Relaxed surfaces of BaIn6 (I4/mmm)

Miller indices refer to the conventional cell with roughly a = 4.8 Å, c = 34.3 Å. A slab's termination, or an adsorbate's site, needn't be the most stable one. Unless it was free, the lattice is the bulk crystal's, which may come from another functional.

A (001) slab (4 Ba and 24 In atoms), relaxed in r2SCAN:
28
Lattice="7.0036 0 0 0 7.0036 0 0 0 32.6464" pbc="T T F"
In 3.502 0 8.04
In 0 0 8.936
In 1.924 1.982 10.1
In 5.08 1.982 10.1
In 1.924 5.021 10.1
In 5.08 5.021 10.1
In 3.502 0 11.774
In 0 3.502 11.842
Ba 0 0 13.26
Ba 3.502 3.502 13.407
In 3.502 0 14.673
In 0 3.502 14.708
In 1.758 1.751 16.323
In 5.246 1.751 16.323
In 1.758 5.253 16.323
In 5.246 5.253 16.323
In 0 0 17.939
In 3.502 3.502 17.973
Ba 3.502 0 19.239
Ba 0 3.502 19.386
In 0 0 20.804
In 3.502 3.502 20.872
In 1.924 1.52 22.546
In 5.08 1.52 22.546
In 1.924 5.484 22.546
In 5.08 5.484 22.546
In 0 3.502 23.71
In 3.502 3.502 24.606

A (001) slab with H added as an adsorbate (4 Ba, 1 H and 24 In atoms), relaxed in r2SCAN with the first 16 atoms held:
29
Lattice="7.0036 0 0 0 7.0036 0 0 0 32.6464" pbc="T T F"
In 3.502 0 6.79
In 0 0 7.686
In 1.924 1.982 8.85
In 5.08 1.982 8.85
In 1.924 5.021 8.85
In 5.08 5.021 8.85
In 3.502 0 10.524
In 0 3.502 10.592
Ba 0 0 12.01
Ba 3.502 3.502 12.157
In 3.502 0 13.423
In 0 3.502 13.458
In 1.758 1.751 15.073
In 5.246 1.751 15.073
In 1.758 5.253 15.073
In 5.246 5.253 15.073
In 0 0 16.69
In 3.502 3.502 16.715
Ba 3.502 0 18.101
Ba 0 3.502 18.16
In 0 0 19.54
In 3.502 3.502 19.58
In 1.854 1.594 21.284
In 5.149 1.594 21.284
In 1.854 5.409 21.284
In 5.149 5.409 21.284
In 0 3.502 22.72
In 3.502 3.502 23.392
H 0 3.502 24.465

A (001) slab with H added as an adsorbate (4 Ba, 1 H and 24 In atoms), relaxed in r2SCAN with the first 16 atoms held:
29
Lattice="7.0036 0 0 0 7.0036 0 0 0 32.6464" pbc="T T F"
In 3.502 0 6.79
In 0 0 7.686
In 1.924 1.982 8.85
In 5.08 1.982 8.85
In 1.924 5.021 8.85
In 5.08 5.021 8.85
In 3.502 0 10.524
In 0 3.502 10.592
Ba 0 0 12.01
Ba 3.502 3.502 12.157
In 3.502 0 13.423
In 0 3.502 13.458
In 1.758 1.751 15.073
In 5.246 1.751 15.073
In 1.758 5.253 15.073
In 5.246 5.253 15.073
In 6.998 0.003 16.743
In 3.51 3.492 16.708
Ba 0.033 3.512 18.029
Ba 3.487 6.961 18.038
In 3.529 3.475 19.566
In 6.763 0.251 19.665
In 1.634 5.305 20.815
In 2.084 1.51 21.118
In 5.474 4.931 21.113
In 4.574 0.437 22.028
In 6.602 2.466 22.035
H 1.954 5.08 22.581
In 3.408 3.586 23.285

A (001) slab (4 Ba and 24 In atoms), relaxed in r2SCAN with the first 16 atoms held:
28
Lattice="7.0036 0 0 0 7.0036 0 0 0 32.6464" pbc="T T F"
In 3.502 0 6.79
In 0 0 7.686
In 1.924 1.982 8.85
In 5.08 1.982 8.85
In 1.924 5.021 8.85
In 5.08 5.021 8.85
In 3.502 0 10.524
In 0 3.502 10.592
Ba 0 0 12.01
Ba 3.502 3.502 12.157
In 3.502 0 13.423
In 0 3.502 13.458
In 1.758 1.751 15.073
In 5.246 1.751 15.073
In 1.758 5.253 15.073
In 5.246 5.253 15.073
In 0 0.006 16.678
In 3.506 3.487 16.748
Ba 3.505 6.967 18.004
Ba 0.014 3.534 18.111
In 6.919 0.19 19.522
In 3.576 3.471 19.677
In 1.673 5.338 20.995
In 2.096 1.28 21.262
In 5.373 5.275 21.265
In 5.035 1.308 21.574
In 0.173 3.142 22.382
In 3.357 3.691 23.108

A (001) slab with O added as an adsorbate (4 Ba, 24 In and 1 O atoms), relaxed in r2SCAN with the first 16 atoms held:
29
Lattice="7.0036 0 0 0 7.0036 0 0 0 32.6464" pbc="T T F"
In 3.502 0 6.79
In 0 0 7.686
In 1.924 1.982 8.85
In 5.08 1.982 8.85
In 1.924 5.021 8.85
In 5.08 5.021 8.85
In 3.502 0 10.524
In 0 3.502 10.592
Ba 0 0 12.01
Ba 3.502 3.502 12.157
In 3.502 0 13.423
In 0 3.502 13.458
In 1.758 1.751 15.073
In 5.246 1.751 15.073
In 1.758 5.253 15.073
In 5.246 5.253 15.073
In 6.976 0.001 16.744
In 3.516 3.513 16.733
Ba 6.999 3.497 18.01
Ba 3.445 6.997 18.057
In 3.725 3.332 19.595
In 6.814 6.861 19.654
In 1.687 5.128 20.935
In 1.371 1.969 20.973
In 4.551 5.683 21.399
In 4.618 1.532 21.869
In 6.37 3.796 22.432
O 2.646 1.892 22.645
In 2.328 3.598 23.897

A (001) slab with O added as an adsorbate (4 Ba, 24 In and 1 O atoms), relaxed in r2SCAN with the first 16 atoms held:
29
Lattice="7.0036 0 0 0 7.0036 0 0 0 32.6464" pbc="T T F"
In 3.502 0 6.79
In 0 0 7.686
In 1.924 1.982 8.85
In 5.08 1.982 8.85
In 1.924 5.021 8.85
In 5.08 5.021 8.85
In 3.502 0 10.524
In 0 3.502 10.592
Ba 0 0 12.01
Ba 3.502 3.502 12.157
In 3.502 0 13.423
In 0 3.502 13.458
In 1.758 1.751 15.073
In 5.246 1.751 15.073
In 1.758 5.253 15.073
In 5.246 5.253 15.073
In 0 0 16.713
In 3.502 3.502 16.688
Ba 3.502 0 18.227
Ba 0 3.502 18.151
In 3.502 3.502 19.519
In 0 0 19.594
O 3.502 0 20.946
In 1.88 1.625 21.238
In 5.124 1.625 21.238
In 1.88 5.378 21.238
In 5.124 5.378 21.238
In 0 3.502 23.12
In 3.502 3.502 23.221

A (001) slab with O added as an adsorbate (4 Ba, 24 In and 1 O atoms), relaxed in r2SCAN with the first 16 atoms held:
29
Lattice="7.0036 0 0 0 7.0036 0 0 0 32.6464" pbc="T T F"
In 3.502 0 6.79
In 0 0 7.686
In 1.924 1.982 8.85
In 5.08 1.982 8.85
In 1.924 5.021 8.85
In 5.08 5.021 8.85
In 3.502 0 10.524
In 0 3.502 10.592
Ba 0 0 12.01
Ba 3.502 3.502 12.157
In 3.502 0 13.423
In 0 3.502 13.458
In 1.758 1.751 15.073
In 5.246 1.751 15.073
In 1.758 5.253 15.073
In 5.246 5.253 15.073
In 0 6.995 16.65
In 3.502 3.509 16.772
Ba 3.502 0.002 18.003
Ba 0 3.419 18.259
In 0 6.768 19.494
In 3.502 3.548 19.753
O 0 1.821 20.16
In 2.005 5.713 21.324
In 4.999 5.713 21.324
In 1.785 1.746 21.538
In 5.219 1.746 21.538
In 0 3.985 22.749
In 3.502 3.85 23.487

A (116) slab (6 Ba and 36 In atoms), relaxed in r2SCAN with the first 14 atoms held:
42
Lattice="7.0036 0 0 0 19.8536 0 0 0 23.5692" pbc="T T F"
In 3.502 15.742 10.871
In 3.502 2.994 11.175
In 1.751 13.328 11.429
In 5.253 13.328 11.429
Ba 0 17.033 11.677
In 1.751 0.662 11.785
In 5.253 0.662 11.785
In 0 10.589 11.785
In 3.502 10.589 11.785
Ba 0 4.144 11.893
In 1.751 7.849 12.14
In 5.253 7.849 12.14
In 3.502 18.184 12.394
In 3.502 5.435 12.698
In 0 17.246 8.018
In 0 4.554 8.233
In 1.901 15.033 8.395
In 5.103 15.033 8.395
In 1.961 2.374 8.64
In 5.042 2.374 8.64
Ba 3.502 18.692 8.647
In 3.502 12.296 8.738
In 0 12.55 8.875
Ba 3.502 5.995 9.001
In 0 0.174 9.182
In 1.752 9.722 9.188
In 5.252 9.722 9.188
In 0 7.223 9.588
In 0 13.955 13.981
In 0 1.149 14.387
In 1.752 11.456 14.381
In 5.252 11.456 14.381
Ba 3.502 15.182 14.568
In 0 8.627 14.694
In 3.502 8.881 14.831
Ba 3.502 2.486 14.922
In 1.961 18.804 14.93
In 5.042 18.804 14.93
In 1.901 6.144 15.174
In 5.103 6.144 15.174
In 0 16.624 15.336
In 0 3.931 15.551

A (116) slab with H added as an adsorbate (6 Ba, 1 H and 36 In atoms), relaxed in r2SCAN with the first 23 atoms held:
43
Lattice="7.0036 0 0 0 19.8536 0 0 0 23.5692" pbc="T T F"
In 0 17.246 6.768
In 0 4.554 6.983
In 1.901 15.033 7.145
In 5.103 15.033 7.145
In 1.961 2.374 7.39
In 5.042 2.374 7.39
Ba 3.502 18.692 7.397
In 3.502 12.296 7.488
In 0 12.55 7.625
Ba 3.502 5.995 7.751
In 0 0.174 7.932
In 1.752 9.722 7.938
In 5.252 9.722 7.938
In 0 7.223 8.338
In 3.502 15.742 9.621
In 3.502 2.994 9.925
In 1.751 13.328 10.179
In 5.253 13.328 10.179
Ba 0 17.033 10.427
In 1.751 0.662 10.535
In 5.253 0.662 10.535
In 0 10.589 10.535
In 3.502 10.589 10.535
Ba 0.012 4.062 10.667
In 1.78 7.768 10.762
In 5.258 7.76 10.792
In 3.491 18.221 11.05
In 3.599 5.425 11.429
In 6.98 13.96 12.74
In 6.958 1.066 13.072
In 1.685 11.464 13.12
In 5.154 11.505 13.119
In 6.776 8.705 13.303
Ba 3.479 15.216 13.307
In 3.363 8.889 13.47
In 1.684 6.276 13.591
In 1.963 18.786 13.658
In 4.986 18.777 13.658
Ba 3.382 2.499 13.801
In 5.047 6.146 14.044
In 6.98 16.635 14.044
In 0.014 3.854 14.257
H 1.278 3.366 15.484

A (116) slab with H added as an adsorbate (6 Ba, 1 H and 36 In atoms), relaxed in r2SCAN with the first 23 atoms held:
43
Lattice="7.0036 0 0 0 19.8536 0 0 0 23.5692" pbc="T T F"
In 0 17.246 6.768
In 0 4.554 6.983
In 1.901 15.033 7.145
In 5.103 15.033 7.145
In 1.961 2.374 7.39
In 5.042 2.374 7.39
Ba 3.502 18.692 7.397
In 3.502 12.296 7.488
In 0 12.55 7.625
Ba 3.502 5.995 7.751
In 0 0.174 7.932
In 1.752 9.722 7.938
In 5.252 9.722 7.938
In 0 7.223 8.338
In 3.502 15.742 9.621
In 3.502 2.994 9.925
In 1.751 13.328 10.179
In 5.253 13.328 10.179
Ba 0 17.033 10.427
In 1.751 0.662 10.535
In 5.253 0.662 10.535
In 0 10.589 10.535
In 3.502 10.589 10.535
Ba 0 4.077 10.771
In 1.736 7.743 10.811
In 5.268 7.743 10.811
In 3.502 18.222 11.056
In 3.502 5.449 11.336
In 0 13.912 12.734
In 0 1.077 13.127
In 1.735 11.394 13.129
In 5.268 11.394 13.129
In 0 8.555 13.336
Ba 3.502 15.182 13.298
In 3.502 8.83 13.458
Ba 3.502 2.426 13.637
In 1.981 18.754 13.659
In 5.023 18.754 13.659
In 1.917 6.107 13.824
In 5.087 6.107 13.824
In 0 16.594 14.045
In 0 3.889 14.351
H 0 3.535 16.075

A (116) slab with O added as an adsorbate (6 Ba, 36 In and 1 O atoms), relaxed in r2SCAN with the first 23 atoms held:
43
Lattice="7.0036 0 0 0 19.8536 0 0 0 23.5692" pbc="T T F"
In 0 17.246 6.768
In 0 4.554 6.983
In 1.901 15.033 7.145
In 5.103 15.033 7.145
In 1.961 2.374 7.39
In 5.042 2.374 7.39
Ba 3.502 18.692 7.397
In 3.502 12.296 7.488
In 0 12.55 7.625
Ba 3.502 5.995 7.751
In 0 0.174 7.932
In 1.752 9.722 7.938
In 5.252 9.722 7.938
In 0 7.223 8.338
In 3.502 15.742 9.621
In 3.502 2.994 9.925
In 1.751 13.328 10.179
In 5.253 13.328 10.179
Ba 0 17.033 10.427
In 1.751 0.662 10.535
In 5.253 0.662 10.535
In 0 10.589 10.535
In 3.502 10.589 10.535
In 1.732 7.77 10.76
In 5.266 7.781 10.778
Ba 6.989 4.041 11.023
In 3.482 18.225 11.08
In 3.521 5.479 11.349
In 0.019 14.053 12.723
In 0.094 0.918 13.061
In 5.21 11.655 13.124
In 1.796 11.652 13.155
O 6.392 2.999 13.256
In 6.968 8.873 13.256
In 3.442 9.086 13.342
Ba 3.546 15.257 13.332
Ba 3.967 2.608 13.696
In 1.856 6.393 13.695
In 5.053 18.773 13.669
In 5.028 6.469 13.843
In 2.119 18.78 13.817
In 0.062 16.69 14.035
In 6.973 4.385 14.964

A (116) slab with O added as an adsorbate (6 Ba, 36 In and 1 O atoms), relaxed in r2SCAN with the first 23 atoms held:
43
Lattice="7.0036 0 0 0 19.8536 0 0 0 23.5692" pbc="T T F"
In 0 17.246 6.768
In 0 4.554 6.983
In 1.901 15.033 7.145
In 5.103 15.033 7.145
In 1.961 2.374 7.39
In 5.042 2.374 7.39
Ba 3.502 18.692 7.397
In 3.502 12.296 7.488
In 0 12.55 7.625
Ba 3.502 5.995 7.751
In 0 0.174 7.932
In 1.752 9.722 7.938
In 5.252 9.722 7.938
In 0 7.223 8.338
In 3.502 15.742 9.621
In 3.502 2.994 9.925
In 1.751 13.328 10.179
In 5.253 13.328 10.179
Ba 0 17.033 10.427
In 1.751 0.662 10.535
In 5.253 0.662 10.535
In 0 10.589 10.535
In 3.502 10.589 10.535
In 1.731 7.767 10.785
In 5.273 7.767 10.785
Ba 0 4.056 11
In 3.502 18.227 11.076
In 3.502 5.48 11.369
In 0 14.051 12.721
In 0 0.906 13.063
In 1.773 11.631 13.137
In 5.231 11.631 13.137
O 0 3.033 13.238
In 0 8.831 13.265
Ba 3.502 15.261 13.329
In 3.502 9.084 13.355
Ba 3.502 2.568 13.616
In 2.035 18.785 13.739
In 4.968 18.785 13.739
In 1.929 6.418 13.825
In 5.075 6.418 13.825
In 0 16.69 14.038
In 0 4.34 14.987

A (116) slab (6 Ba and 36 In atoms), relaxed in r2SCAN with the first 23 atoms held:
42
Lattice="7.0036 0 0 0 19.8536 0 0 0 23.5692" pbc="T T F"
In 0 17.246 6.768
In 0 4.554 6.983
In 1.901 15.033 7.145
In 5.103 15.033 7.145
In 1.961 2.374 7.39
In 5.042 2.374 7.39
Ba 3.502 18.692 7.397
In 3.502 12.296 7.488
In 0 12.55 7.625
Ba 3.502 5.995 7.751
In 0 0.174 7.932
In 1.752 9.722 7.938
In 5.252 9.722 7.938
In 0 7.223 8.338
In 3.502 15.742 9.621
In 3.502 2.994 9.925
In 1.751 13.328 10.179
In 5.253 13.328 10.179
Ba 0 17.033 10.427
In 1.751 0.662 10.535
In 5.253 0.662 10.535
In 0 10.589 10.535
In 3.502 10.589 10.535
Ba 7.001 4.083 10.623
In 1.727 7.76 10.825
In 5.269 7.75 10.812
In 3.501 18.223 11.058
In 3.491 5.438 11.382
In 0.005 13.948 12.73
In 1.716 11.399 13.122
In 5.274 11.424 13.118
In 0.002 1.093 13.157
Ba 3.503 15.207 13.304
In 6.98 8.558 13.351
In 3.521 8.846 13.464
Ba 3.507 2.455 13.645
In 1.989 18.768 13.673
In 5.019 18.766 13.666
In 1.903 6.128 13.886
In 5.099 6.093 13.879
In 0.002 16.612 14.071
In 0.02 3.901 14.29

A (118) slab (8 Ba and 48 In atoms), relaxed in r2SCAN with the first 20 atoms held:
56
Lattice="7.0036 0 0 3.5018 21.909 0 0 0 26.0093" pbc="T T F"
In 7.004 7.75 10.884
In 1.751 5.357 11.172
In 5.253 5.357 11.172
In 7.004 2.965 11.459
Ba 3.502 8.793 11.751
In 7.004 20.422 12.312
In 5.253 12.43 12.499
In 8.755 12.43 12.499
In 3.502 15.192 12.518
In 7.004 15.192 12.518
In 5.253 17.955 12.538
In 8.755 17.955 12.538
In 7.004 9.963 12.724
Ba 3.502 21.592 13.285
In 3.502 5.511 13.577
In 1.751 3.119 13.865
In 5.253 3.119 13.865
In 3.502 0.726 14.152
Ba 7.004 6.554 14.444
In 3.502 18.183 15.005
Ba 7.003 4.292 8.096
In 3.499 9.869 8.235
In 1.588 7.614 8.342
In 5.413 7.613 8.343
In 3.501 5.242 8.52
In 7.004 0.732 9.325
Ba 7.003 11.126 9.254
In 7.003 17.708 9.613
In 5.326 14.946 9.796
In 8.674 14.94 9.798
In 3.503 12.375 9.902
In 3.499 17.651 9.883
In 5.252 20.288 9.861
In 8.754 20.29 9.856
Ba 3.499 1.872 10.494
In 3.497 13.006 15.033
In 7.006 12.992 15.017
In 1.79 10.15 15.141
In 5.212 10.151 15.138
In 5.239 15.755 15.212
In 8.767 15.757 15.213
In 3.503 7.695 15.453
Ba 7.005 19.25 15.886
In 7.003 2.947 16.467
In 1.982 0.753 16.76
In 5.021 0.753 16.761
In 3.502 20.509 16.824
Ba 3.503 4.163 17.13
In 5.099 12.309 17.647
In 7.005 14.774 17.623
In 6.995 9.88 17.75
In 8.905 12.298 17.653
In 1.709 7.39 17.86
In 5.29 7.38 17.865
In 7.007 5.12 18.392
In 3.507 9.722 18.409

A (118) slab (8 Ba and 48 In atoms), relaxed in r2SCAN with the first 28 atoms held:
56
Lattice="7.0036 0 0 3.5018 21.909 0 0 0 26.0093" pbc="T T F"
Ba 7.003 4.292 6.846
In 3.499 9.869 6.985
In 1.588 7.614 7.092
In 5.413 7.613 7.093
In 3.501 5.242 7.27
Ba 7.003 11.126 8.004
In 7.004 0.732 8.075
In 7.003 17.708 8.363
In 5.326 14.946 8.546
In 8.674 14.94 8.548
In 3.499 17.651 8.633
In 5.252 20.288 8.611
In 8.754 20.29 8.606
In 3.503 12.375 8.652
Ba 3.499 1.872 9.244
In 7.004 7.75 9.634
In 1.751 5.357 9.922
In 5.253 5.357 9.922
In 7.004 2.965 10.209
Ba 3.502 8.793 10.501
In 7.004 20.422 11.062
In 5.253 12.43 11.249
In 8.755 12.43 11.249
In 3.502 15.192 11.268
In 7.004 15.192 11.268
In 5.253 17.955 11.288
In 8.755 17.955 11.288
In 7.004 9.963 11.474
Ba 3.5 21.579 11.946
In 3.501 5.374 12.389
In 3.503 0.794 12.778
In 1.638 3.084 12.757
In 5.365 3.084 12.757
Ba 7.004 6.518 13.232
In 7.003 13.051 13.746
In 3.496 13.047 13.77
In 3.504 18.326 13.849
In 1.793 10.153 13.894
In 5.206 10.153 13.889
In 5.219 15.859 13.94
In 8.789 15.86 13.94
In 3.502 7.671 14.158
Ba 7.006 19.328 14.656
In 2.005 0.828 15.426
In 4.998 0.827 15.428
In 7.003 3.006 15.41
In 3.502 20.638 15.613
Ba 3.502 4.225 15.967
In 7.005 14.856 16.316
In 5.106 12.38 16.378
In 8.888 12.364 16.382
In 6.988 9.942 16.501
In 5.284 7.446 16.589
In 1.713 7.46 16.583
In 3.507 9.797 17.105
In 7.007 5.233 17.279

A (118) slab (8 Ba and 48 In atoms), relaxed in r2SCAN with the first 28 atoms held:
56
Lattice="7.0036 0 0 3.5018 21.909 0 0 0 26.0093" pbc="T T F"
In 7.007 5.12 6.367
In 3.507 9.722 6.35
In 1.709 7.39 6.899
In 5.29 7.38 6.894
In 6.995 9.88 7.01
In 5.099 12.309 7.112
In 8.905 12.298 7.106
In 7.005 14.774 7.137
Ba 3.503 4.163 7.63
In 3.502 20.509 7.935
In 1.982 0.753 7.999
In 5.021 0.753 7.998
In 7.003 2.947 8.292
Ba 7.005 19.25 8.873
In 3.503 7.695 9.307
In 5.239 15.755 9.547
In 8.767 15.757 9.546
In 1.79 10.15 9.618
In 5.212 10.151 9.621
In 3.497 13.006 9.726
In 7.006 12.992 9.743
In 3.502 18.183 9.754
Ba 7.004 6.554 10.316
In 3.502 0.726 10.607
In 1.751 3.119 10.895
In 5.253 3.119 10.895
In 3.502 5.511 11.182
Ba 3.502 21.592 11.474
In 7.006 9.889 11.992
In 5.305 18.117 12.218
In 8.701 18.112 12.217
In 5.273 12.36 12.27
In 8.724 12.367 12.276
In 3.494 15.294 12.262
In 6.994 15.413 12.259
In 7.013 20.532 12.473
Ba 3.501 8.816 12.86
In 7.004 2.937 13.385
In 1.874 5.341 13.703
In 5.13 5.34 13.703
In 7.004 7.649 13.752
Ba 3.499 1.885 14.303
In 3.5 12.387 14.812
In 3.498 17.701 14.836
In 5.303 14.964 14.923
In 8.677 14.952 14.918
In 5.286 20.305 14.932
In 8.721 20.307 14.947
In 7.004 17.695 15.148
In 7.007 0.713 15.484
Ba 7.001 11.077 15.467
In 1.564 7.631 16.335
In 5.437 7.629 16.335
In 3.501 5.275 16.411
In 3.499 9.85 16.424
Ba 7.003 4.307 16.712

A (118) slab with H added as an adsorbate (8 Ba, 1 H and 48 In atoms), relaxed in r2SCAN with the first 28 atoms held:
57
Lattice="7.0036 0 0 3.5018 21.909 0 0 0 26.0093" pbc="T T F"
In 7.007 5.12 6.367
In 3.507 9.722 6.35
In 1.709 7.39 6.899
In 5.29 7.38 6.894
In 6.995 9.88 7.01
In 5.099 12.309 7.112
In 8.905 12.298 7.106
In 7.005 14.774 7.137
Ba 3.503 4.163 7.63
In 3.502 20.509 7.935
In 1.982 0.753 7.999
In 5.021 0.753 7.998
In 7.003 2.947 8.292
Ba 7.005 19.25 8.873
In 3.503 7.695 9.307
In 5.239 15.755 9.547
In 8.767 15.757 9.546
In 1.79 10.15 9.618
In 5.212 10.151 9.621
In 3.497 13.006 9.726
In 7.006 12.992 9.743
In 3.502 18.183 9.754
Ba 7.004 6.554 10.316
In 3.502 0.726 10.607
In 1.751 3.119 10.895
In 5.253 3.119 10.895
In 3.502 5.511 11.182
Ba 3.502 21.592 11.474
In 6.997 9.927 12.028
In 5.253 18.167 12.133
In 8.747 18.162 12.133
In 5.24 12.404 12.291
In 8.751 12.401 12.291
In 6.987 15.574 12.359
In 7.006 20.476 12.408
In 3.481 15.381 12.488
Ba 3.494 8.791 12.875
In 6.999 2.951 13.36
In 1.878 5.312 13.729
In 5.11 5.311 13.733
In 6.996 7.611 13.768
Ba 3.495 1.83 14.189
In 3.484 12.1 14.946
In 5.502 14.323 14.992
In 8.454 14.321 14.989
In 5.02 17.211 14.967
In 8.936 17.209 14.97
In 6.996 0.415 15.085
In 5.507 20.135 15.055
In 8.482 20.141 15.065
Ba 6.987 10.864 15.592
In 3.49 5.104 16.424
In 1.515 7.42 16.398
In 5.461 7.42 16.392
In 3.485 9.584 16.517
H 6.997 1.334 16.68
Ba 6.993 4.048 16.718

A (118) slab with H added as an adsorbate (8 Ba, 1 H and 48 In atoms), relaxed in r2SCAN with the first 28 atoms held:
57
Lattice="7.0036 0 0 3.5018 21.909 0 0 0 26.0093" pbc="T T F"
In 7.007 5.12 6.367
In 3.507 9.722 6.35
In 1.709 7.39 6.899
In 5.29 7.38 6.894
In 6.995 9.88 7.01
In 5.099 12.309 7.112
In 8.905 12.298 7.106
In 7.005 14.774 7.137
Ba 3.503 4.163 7.63
In 3.502 20.509 7.935
In 1.982 0.753 7.999
In 5.021 0.753 7.998
In 7.003 2.947 8.292
Ba 7.005 19.25 8.873
In 3.503 7.695 9.307
In 5.239 15.755 9.547
In 8.767 15.757 9.546
In 1.79 10.15 9.618
In 5.212 10.151 9.621
In 3.497 13.006 9.726
In 7.006 12.992 9.743
In 3.502 18.183 9.754
Ba 7.004 6.554 10.316
In 3.502 0.726 10.607
In 1.751 3.119 10.895
In 5.253 3.119 10.895
In 3.502 5.511 11.182
Ba 3.502 21.592 11.474
In 6.983 9.961 12.035
In 8.717 18.026 12.093
In 5.296 18.108 12.126
In 5.179 12.392 12.31
In 8.733 12.449 12.325
In 6.903 15.424 12.364
In 7.042 20.426 12.401
In 3.431 15.329 12.497
Ba 3.47 8.8 12.885
In 6.934 3.001 13.376
H 1.297 0.172 13.72
In 1.857 5.323 13.718
In 5.069 5.351 13.74
In 6.98 7.632 13.761
Ba 3.412 1.748 14.215
In 8.802 20.131 14.819
In 4.868 17.136 14.927
In 3.383 12.062 14.995
In 5.36 14.263 15.027
In 8.739 17.174 14.991
In 8.32 14.284 15.064
In 0.21 0.458 15.312
In 5.787 19.925 15.295
Ba 6.918 10.844 15.628
In 3.459 5.103 16.413
In 1.475 7.417 16.396
In 5.413 7.421 16.373
In 3.425 9.576 16.564
Ba 6.976 4.094 16.697

A (118) slab with H added as an adsorbate (8 Ba, 1 H and 48 In atoms), relaxed in r2SCAN with the first 28 atoms held:
57
Lattice="7.0036 0 0 3.5018 21.909 0 0 0 26.0093" pbc="T T F"
In 7.007 5.12 6.367
In 3.507 9.722 6.35
In 1.709 7.39 6.899
In 5.29 7.38 6.894
In 6.995 9.88 7.01
In 5.099 12.309 7.112
In 8.905 12.298 7.106
In 7.005 14.774 7.137
Ba 3.503 4.163 7.63
In 3.502 20.509 7.935
In 1.982 0.753 7.999
In 5.021 0.753 7.998
In 7.003 2.947 8.292
Ba 7.005 19.25 8.873
In 3.503 7.695 9.307
In 5.239 15.755 9.547
In 8.767 15.757 9.546
In 1.79 10.15 9.618
In 5.212 10.151 9.621
In 3.497 13.006 9.726
In 7.006 12.992 9.743
In 3.502 18.183 9.754
Ba 7.004 6.554 10.316
In 3.502 0.726 10.607
In 1.751 3.119 10.895
In 5.253 3.119 10.895
In 3.502 5.511 11.182
Ba 3.502 21.592 11.474
In 7.005 9.87 11.987
In 5.276 12.351 12.232
In 8.72 12.355 12.238
In 5.292 18.132 12.197
In 8.715 18.125 12.199
In 3.495 15.318 12.256
In 6.993 15.479 12.261
In 7.012 20.531 12.487
Ba 3.499 8.839 12.954
In 7.003 2.973 13.405
In 1.899 5.35 13.731
In 5.1 5.349 13.733
In 7.001 7.6 13.7
Ba 3.499 1.884 14.3
In 3.497 12.38 14.729
In 3.505 17.656 14.787
In 5.318 14.942 14.912
In 8.668 14.943 14.91
In 5.261 20.263 14.931
In 8.744 20.255 14.951
In 6.998 17.683 15.184
Ba 6.996 11.082 15.435
In 7.001 0.695 15.468
In 1.527 7.59 16.312
In 5.465 7.587 16.306
In 3.495 5.257 16.448
In 3.495 9.792 16.37
Ba 6.999 4.286 16.73
H 3.508 10.471 17.994

A (118) slab with O added as an adsorbate (8 Ba, 48 In and 1 O atoms), relaxed in r2SCAN with the first 28 atoms held:
57
Lattice="7.0036 0 0 3.5018 21.909 0 0 0 26.0093" pbc="T T F"
In 7.007 5.12 6.367
In 3.507 9.722 6.35
In 1.709 7.39 6.899
In 5.29 7.38 6.894
In 6.995 9.88 7.01
In 5.099 12.309 7.112
In 8.905 12.298 7.106
In 7.005 14.774 7.137
Ba 3.503 4.163 7.63
In 3.502 20.509 7.935
In 1.982 0.753 7.999
In 5.021 0.753 7.998
In 7.003 2.947 8.292
Ba 7.005 19.25 8.873
In 3.503 7.695 9.307
In 5.239 15.755 9.547
In 8.767 15.757 9.546
In 1.79 10.15 9.618
In 5.212 10.151 9.621
In 3.497 13.006 9.726
In 7.006 12.992 9.743
In 3.502 18.183 9.754
Ba 7.004 6.554 10.316
In 3.502 0.726 10.607
In 1.751 3.119 10.895
In 5.253 3.119 10.895
In 3.502 5.511 11.182
Ba 3.502 21.592 11.474
In 6.99 9.892 11.992
In 5.296 18.096 12.192
In 8.704 18.084 12.189
In 5.271 12.358 12.272
In 8.741 12.358 12.282
In 3.499 15.254 12.258
In 6.996 15.423 12.266
In 7.008 20.527 12.485
Ba 3.467 8.817 12.856
In 7.059 2.857 13.4
In 5.267 5.257 13.598
In 1.764 5.39 13.576
In 6.911 7.69 13.815
Ba 3.505 2.014 14.751
In 3.545 12.295 14.845
In 3.511 17.505 14.778
In 5.361 14.822 14.935
In 8.676 14.802 14.919
In 5.268 20.116 14.909
In 8.762 20.116 14.894
In 7.025 17.543 15.161
In 7.006 0.532 15.452
Ba 7.056 11.061 15.489
In 3.653 5.516 16.088
In 1.608 7.637 16.343
O 2.866 3.575 16.539
In 3.602 9.78 16.453
In 5.637 7.643 16.592
Ba 7.579 4.045 16.862

A (118) slab with O added as an adsorbate (8 Ba, 48 In and 1 O atoms), relaxed in r2SCAN with the first 28 atoms held:
57
Lattice="7.0036 0 0 3.5018 21.909 0 0 0 26.0093" pbc="T T F"
In 7.007 5.12 6.367
In 3.507 9.722 6.35
In 1.709 7.39 6.899
In 5.29 7.38 6.894
In 6.995 9.88 7.01
In 5.099 12.309 7.112
In 8.905 12.298 7.106
In 7.005 14.774 7.137
Ba 3.503 4.163 7.63
In 3.502 20.509 7.935
In 1.982 0.753 7.999
In 5.021 0.753 7.998
In 7.003 2.947 8.292
Ba 7.005 19.25 8.873
In 3.503 7.695 9.307
In 5.239 15.755 9.547
In 8.767 15.757 9.546
In 1.79 10.15 9.618
In 5.212 10.151 9.621
In 3.497 13.006 9.726
In 7.006 12.992 9.743
In 3.502 18.183 9.754
Ba 7.004 6.554 10.316
In 3.502 0.726 10.607
In 1.751 3.119 10.895
In 5.253 3.119 10.895
In 3.502 5.511 11.182
Ba 3.502 21.592 11.474
In 7.02 9.861 11.99
In 5.249 12.354 12.225
In 3.448 15.193 12.182
In 6.941 15.408 12.175
In 5.283 18.098 12.211
In 8.727 18.064 12.229
In 8.669 12.339 12.265
In 7.024 20.504 12.513
Ba 3.632 8.865 13.128
In 6.958 3.014 13.391
In 1.918 5.293 13.691
In 5.101 5.409 13.709
In 7.164 7.573 13.688
Ba 3.483 1.973 14.294
In 3.343 13.025 14.714
In 3.52 18.008 14.825
In 5.296 15.47 14.867
In 8.536 15.553 14.859
In 5.211 20.56 14.927
In 8.79 20.528 14.972
Ba 6.56 11.136 15.417
O 4.704 9.503 15.483
In 6.964 18.162 15.454
In 6.988 0.945 15.574
In 5.42 7.601 16.295
In 1.485 7.799 16.336
In 3.374 5.398 16.438
In 2.963 10.414 16.41
Ba 6.914 4.435 16.713
